Relaxed structures: CoSn4

Films of CoSn4 with (110) faces were cut to different thicknesses. Each has the bulk's composition, and bare surfaces. The in-plane lattice was held at the bulk's, and all atoms relaxed.

CoSn4 (I41/acd), relaxed in PBEsol:
{"group": "I4_1/acd", "origin": 2, "cell": {"a": 6.138, "c": 23.009}, "sites": [["Co", "8b", 0, 0.25, 0.125], ["Sn", "32g", 0.1846, 0.0652, 0.3127]]}

The (110) surface of CoSn4 (I41/acd), 4.3 Å film, relaxed in PBEsol:
20
Lattice="12.2958 0 0 -3.0641 8.1217 0 0 0 16.3038" pbc="T T F"
Sn 1.155 0.478 6.259
Sn 9.608 3.583 6.259
Sn 3.61 1.88 7.29
Co -0.766 2.03 7.281
Sn 7.154 2.181 7.29
Sn 2.672 4.793 7.275
Co -2.298 6.091 7.256
Sn 5.028 7.39 7.275
Sn -0.234 4.637 7.403
Sn 7.934 7.545 7.403
Sn 5.914 4.637 8.901
Sn 1.786 7.545 8.901
Sn 9.758 1.88 9.014
Co 5.382 2.03 9.022
Sn 1.006 2.181 9.014
Sn 8.82 4.793 9.029
Co 3.85 6.091 9.048
Sn -1.12 7.39 9.029
Sn 7.303 0.478 10.044
Sn 3.461 3.583 10.044

The (110) surface of CoSn4 (I41/acd), 4.3 Å film, relaxed in r2SCAN:
20
Lattice="12.6384 0.1156 0 -3.0732 8.1458 0 0 0 16.3038" pbc="T T F"
Sn 1.171 0.467 6.397
Sn 9.931 3.721 6.397
Sn 3.665 1.949 7.221
Sn 7.437 2.239 7.221
Sn 2.66 4.881 7.201
Sn 5.369 7.453 7.201
Co -0.768 2.036 7.445
Co -2.305 6.109 7.442
Sn -0.237 4.625 7.549
Sn 8.266 7.709 7.549
Sn 6.082 4.683 8.755
Sn 1.946 7.651 8.755
Co 5.551 2.094 8.859
Co 4.014 6.167 8.861
Sn 9.984 2.007 9.083
Sn 1.118 2.181 9.083
Sn 8.979 4.939 9.103
Sn -0.951 7.395 9.103
Sn 7.49 0.525 9.907
Sn 3.612 3.664 9.907

The (110) surface of CoSn4 (I41/acd), 6.5 Å film, relaxed in PBEsol:
30
Lattice="12.2958 0 0 -3.0641 8.1217 0 0 0 18.4739" pbc="T T F"
Sn 1.262 0.48 6.606
Sn 9.501 3.58 6.606
Sn 2.827 4.995 7.029
Sn 4.873 7.187 7.029
Sn 6.884 1.956 7.062
Sn 3.88 2.105 7.062
Co -0.766 2.03 7.291
Co -2.298 6.091 7.277
Sn -0.142 4.593 7.38
Sn 7.842 7.59 7.38
Sn 5.924 4.582 8.681
Sn 1.776 7.6 8.681
Sn 9.954 1.904 9.236
Co 5.382 2.03 9.237
Sn 0.81 2.157 9.236
Sn 8.731 5.146 9.238
Co 3.85 6.091 9.237
Sn -1.031 7.037 9.238
Sn 7.474 0.473 9.793
Sn 3.289 3.588 9.793
Sn -0.137 4.58 11.094
Sn 7.837 7.603 11.094
Co -0.766 2.03 11.197
Co -2.298 6.091 11.183
Sn 4.304 0.982 11.412
Sn 6.46 3.079 11.412
Sn 5.342 5.944 11.444
Sn 2.358 6.238 11.444
Sn 1.265 0.473 11.868
Sn 9.499 3.588 11.868

The (110) surface of CoSn4 (I41/acd), 6.5 Å film, relaxed in r2SCAN (doubtful):
30
Lattice="12.6384 0.1156 0 -3.0732 8.1458 0 0 0 18.4739" pbc="T T F"
Sn 1.369 0.544 6.927
Sn 9.733 3.645 6.927
Sn -0.149 4.57 6.937
Sn 8.177 7.764 6.937
Sn 7.048 2.038 6.98
Sn 4.054 2.151 6.98
Sn 2.928 5.136 6.98
Sn 5.101 7.198 6.98
Co -2.305 6.109 7.216
Co -0.768 2.036 7.313
Sn 6.153 4.648 8.83
Sn 1.876 7.686 8.83
Co 5.551 2.094 9.237
Sn 8.861 5.662 9.196
Co 4.014 6.167 9.237
Sn -0.832 6.672 9.196
Sn 10.393 1.602 9.278
Sn 0.709 2.587 9.278
Sn 7.69 0.574 9.644
Sn 3.412 3.614 9.644
Co -2.305 6.109 11.161
Co -0.768 2.036 11.258
Sn 1.387 0.496 11.547
Sn 4.464 1.063 11.494
Sn 6.638 3.125 11.494
Sn 9.715 3.693 11.547
Sn -0.166 4.617 11.537
Sn 5.511 6.11 11.494
Sn 2.517 6.224 11.494
Sn 8.195 7.718 11.537

The (110) surface of CoSn4 (I41/acd), 8.7 Å film, relaxed in PBEsol:
40
Lattice="12.2958 0 0 -3.0641 8.1217 0 0 0 20.6441" pbc="T T F"
Sn 1.252 0.5 6.551
Sn 9.512 3.561 6.551
Sn 6.862 1.976 7.152
Sn 3.902 2.084 7.152
Sn 2.831 4.978 7.154
Co -2.298 6.091 7.193
Sn 4.868 7.205 7.154
Co -0.766 2.03 7.269
Sn -0.154 4.592 7.375
Sn 7.853 7.591 7.375
Sn 5.918 4.55 8.813
Sn 1.781 7.633 8.813
Sn 8.783 5.079 9.144
Sn -1.084 7.103 9.144
Sn 9.941 1.977 9.19
Sn 0.823 2.084 9.19
Co 5.382 2.03 9.436
Co 3.85 6.091 9.372
Sn 7.497 0.518 9.857
Sn 3.266 3.543 9.857
Sn -0.182 4.579 10.787
Sn 7.882 7.603 10.787
Co -2.298 6.091 11.208
Co -0.766 2.03 11.272
Sn 4.168 1.019 11.5
Sn 6.596 3.042 11.5
Sn 2.261 6.038 11.454
Sn 5.439 6.144 11.454
Sn 1.303 0.489 11.831
Sn 9.461 3.572 11.831
Sn 7.526 0.531 13.269
Sn 3.237 3.53 13.269
Co 3.85 6.091 13.375
Sn 10.511 0.917 13.49
Co 5.382 2.03 13.451
Sn 0.252 3.144 13.49
Sn -0.818 6.037 13.492
Sn 8.518 6.145 13.492
Sn 5.868 4.561 14.093
Sn 1.832 7.621 14.093

The (110) surface of CoSn4 (I41/acd), 8.7 Å film, relaxed in r2SCAN:
40
Lattice="12.6384 0.1156 0 -3.0732 8.1458 0 0 0 20.6441" pbc="T T F"
Sn 1.308 0.517 6.742
Sn 9.794 3.671 6.742
Sn 4.064 2.083 6.974
Sn 7.038 2.105 6.974
Sn 2.91 5.121 6.965
Sn 5.118 7.213 6.965
Sn -0.136 4.595 7.194
Co -2.305 6.109 7.244
Sn 8.164 7.739 7.194
Co -0.768 2.036 7.315
Sn 6.167 4.633 8.9
Sn 1.861 7.701 8.9
Sn 8.992 5.405 9.195
Co 4.014 6.167 9.245
Sn -0.964 6.929 9.195
Sn 10.322 1.893 9.261
Co 5.551 2.094 9.332
Sn 0.78 2.296 9.261
Sn 7.715 0.599 9.537
Sn 3.387 3.59 9.537
Sn -0.141 4.614 11.107
Sn 8.169 7.721 11.107
Co -2.305 6.109 11.312
Sn 4.21 1.275 11.449
Co -0.768 2.036 11.399
Sn 6.892 2.914 11.449
Sn 2.466 5.908 11.383
Sn 5.563 6.426 11.383
Sn 1.385 0.502 11.744
Sn 9.717 3.686 11.744
Co 4.014 6.167 13.329
Co 5.551 2.094 13.4
Sn 7.72 0.58 13.45
Sn 3.382 3.608 13.45
Sn 10.766 1.106 13.679
Sn 0.336 3.083 13.679
Sn -0.818 6.12 13.67
Sn 8.847 6.214 13.67
Sn 6.091 4.648 13.902
Sn 1.938 7.686 13.902
